Relaxed crystal structures

CoNiPt (P2/m), relaxed in r2SCAN:
{"group": "P2/m", "cell": {"a": 4.4, "b": 2.655, "c": 6.393, "beta": 87.14}, "sites": [["Co", "1a", 0, 0, 0], ["Co", "1e", 0.5, 0.5, 0], ["Ni", "2m", 0.3216, 0, 0.3162], ["Pt", "2n", 0.8162, 0.5, 0.3295]]}

Co2Ni4Pt3 (C2/m), relaxed in r2SCAN:
{"group": "C2/m", "cell": {"a": 4.448, "b": 7.821, "c": 6.412, "beta": 87.31}, "sites": [["Pt", "2a", 0, 0, 0], ["Pt", "4i", 0.335, 0, 0.3329], ["Co", "4g", 0, 0.3282, 0], ["Ni", "8j", 0.3315, 0.3278, 0.331]]}

CoNiPt (P2/m), relaxed in r2SCAN:
{"group": "P2/m", "cell": {"a": 4.496, "b": 2.641, "c": 6.332, "beta": 89.78}, "sites": [["Ni", "1a", 0, 0, 0], ["Ni", "1e", 0.5, 0.5, 0], ["Co", "2m", 0.3308, 0, 0.3277], ["Pt", "2n", 0.8241, 0.5, 0.3249]]}

FeNi6Pt2 (C2/m), relaxed in r2SCAN:
{"group": "C2/m", "cell": {"a": 4.443, "b": 7.667, "c": 6.28, "beta": 89.17}, "sites": [["Fe", "2a", 0, 0, 0], ["Pt", "4i", 0.3235, 0, 0.3259], ["Ni", "4g", 0, 0.3271, 0], ["Ni", "8j", 0.3276, 0.3323, 0.3263]]}

CoNi3Pt2 (C2/m), relaxed in r2SCAN:
{"group": "C2/m", "cell": {"a": 13.467, "b": 2.648, "c": 4.43, "beta": 108.47}, "sites": [["Co", "2a", 0, 0, 0], ["Ni", "2d", 0, 0.5, 0.5], ["Ni", "4i", 0.162, 0, 0.8245], ["Pt", "4i", 0.661, 0, 0.3195]]}

CoNi3Pd2 (C2/m), relaxed in r2SCAN:
{"group": "C2/m", "cell": {"a": 13.381, "b": 2.607, "c": 4.447, "beta": 108.33}, "sites": [["Co", "2a", 0, 0, 0], ["Ni", "2d", 0, 0.5, 0.5], ["Ni", "4i", 0.1626, 0, 0.8279], ["Pd", "4i", 0.6622, 0, 0.3222]]}
